Relaxed surfaces of Sn3SeTe2 (Pnma)

Miller indices refer to the conventional cell with roughly a = 12.0 Å, b = 4.3 Å, c = 14.2 Å. A slab's termination, or an adsorbate's site, needn't be the most stable one. Unless it was free, the lattice is the bulk crystal's, which may come from another functional.

A (100) slab (4 Se, 12 Sn and 8 Te atoms), relaxed in r2SCAN+rVV10:
24
Lattice="4.3153 0 0 0 14.1647 0 0 0 23.5669" pbc="T T F"
Sn 1.079 7.398 7.185
Te 3.236 9.459 7.224
Sn 1.079 12.206 7.249
Te 3.236 0.108 7.388
Sn 1.079 2.924 7.392
Se 3.236 4.718 7.629
Se 1.079 11.814 9.921
Te 1.079 7.176 10.077
Sn 3.236 10.005 10.133
Sn 3.236 0.329 10.299
Te 1.079 2.376 10.254
Sn 3.236 5.139 10.312
Sn 1.079 9.026 13.255
Te 3.236 11.788 13.313
Sn 1.079 13.835 13.268
Sn 1.079 4.159 13.434
Te 3.236 6.988 13.49
Se 3.236 2.351 13.646
Se 1.079 9.446 15.938
Sn 3.236 11.24 16.175
Te 1.079 14.057 16.178
Sn 3.236 1.959 16.317
Te 1.079 4.706 16.343
Sn 3.236 6.767 16.382

A (301) slab (12 Se, 36 Sn and 24 Te atoms), relaxed in r2SCAN+rVV10 with the first 32 atoms held:
72
Lattice="4.3153 0 0 0 44.1625 0 0 0 27.8845" pbc="T T F"
Te 3.236 12.542 11.734
Sn 3.236 22.951 11.738
Te 3.236 34.47 11.778
Sn 3.236 43.981 11.977
Sn 1.079 10.537 12.051
Te 1.079 20.049 12.25
Sn 1.079 31.567 12.29
Te 1.079 41.976 12.294
Te 3.236 7.962 12.907
Sn 3.236 18.175 13.031
Se 3.236 29.974 13.118
Sn 1.079 5.955 13.216
Sn 1.079 27.227 13.445
Sn 3.236 39.236 13.378
Se 1.079 37.445 13.508
Te 1.079 15.533 13.651
Te 3.236 25.356 14.234
Se 3.236 3.444 14.377
Sn 3.236 13.662 14.439
Sn 1.079 1.653 14.506
Sn 3.236 34.934 14.668
Se 1.079 10.914 14.767
Sn 1.079 22.714 14.853
Te 1.079 32.926 14.977
Sn 3.236 9.321 15.595
Te 3.236 20.84 15.634
Te 3.236 43.075 15.591
Sn 3.236 30.352 15.834
Sn 1.079 41.07 15.907
Te 1.079 6.419 16.107
Sn 1.079 17.938 16.146
Te 1.079 28.346 16.15
Sn 1.079 5.909 7.186
Te 3.236 3.988 7.765
Te 3.236 26.58 8.05
Sn 1.079 24.586 8.362
Sn 1.079 1.074 8.499
Te 3.236 21.732 9.028
Se 3.236 43.63 9.264
Sn 1.079 19.739 9.359
Sn 1.079 40.867 9.62
Se 1.079 6.781 9.743
Te 1.079 29.719 9.84
Sn 3.236 8.577 10.059
Te 3.236 38.993 10.391
Se 3.236 17.063 10.527
Sn 3.236 27.87 10.641
Sn 3.236 4.452 10.719
Sn 1.079 15.317 10.731
Sn 1.079 36.355 11.017
Te 1.079 2.449 11.061
Se 1.079 24.617 11.077
Se 3.236 16.272 16.808
Te 3.236 38.44 16.823
Sn 3.236 4.534 16.867
Sn 1.079 13.018 17.244
Sn 3.236 25.572 17.153
Sn 1.079 36.437 17.166
Se 1.079 23.825 17.358
Te 1.079 1.896 17.493
Sn 1.079 32.312 17.826
Te 3.236 11.17 18.045
Se 3.236 34.107 18.142
Sn 3.236 0.022 18.265
Sn 3.236 21.15 18.525
Se 1.079 41.421 18.62
Te 1.079 19.157 18.857
Sn 3.236 39.814 19.385
Sn 3.236 16.303 19.523
Te 1.079 14.308 19.835
Te 1.079 36.901 20.119
Sn 3.236 34.98 20.698
